Relaxed crystal structures

LaIrP (I41md), relaxed in r2SCAN:
{"group": "I4_1md", "cell": {"a": 4.161, "c": 14.306}, "sites": [["La", "4a", 0, 0, 0], ["Ir", "4a", 0, 0, 0.5885], ["P", "4a", 0, 0, 0.4213]]}

ThOsP (I41md), relaxed in r2SCAN:
{"group": "I4_1md", "cell": {"a": 4.09, "c": 14.383}, "sites": [["Th", "4a", 0, 0, 0], ["Os", "4a", 0, 0, 0.5917], ["P", "4a", 0, 0, 0.4251]]}

ThRuP (I41md), relaxed in r2SCAN:
{"group": "I4_1md", "cell": {"a": 4.062, "c": 14.418}, "sites": [["Th", "4a", 0, 0, 0], ["Ru", "4a", 0, 0, 0.5905], ["P", "4a", 0, 0, 0.4243]]}

ThOsP (P4/nmm), relaxed in r2SCAN:
{"group": "P4/nmm", "origin": 2, "cell": {"a": 4.084, "c": 7.154}, "sites": [["Os", "2a", 0.75, 0.25, 0], ["P", "2c", 0.25, 0.25, 0.1817], ["Th", "2c", 0.25, 0.25, 0.6728]]}

Zr3Ir3BeP2 (P-62m), relaxed in r2SCAN:
{"group": "P-62m", "cell": {"a": 6.323, "c": 3.925}, "sites": [["Zr", "3f", 0.4138, 0, 0], ["Ir", "3g", 0.7549, 0, 0.5], ["Be", "1a", 0, 0, 0], ["P", "2d", "1/3", "2/3", 0.5]]}

HfOsP (P-62m), relaxed in r2SCAN:
{"group": "P-62m", "cell": {"a": 6.384, "c": 3.833}, "sites": [["Hf", "3f", 0.4172, 0, 0], ["Os", "3g", 0.7519, 0, 0.5], ["P", "1a", 0, 0, 0], ["P", "2d", "1/3", "2/3", 0.5]]}
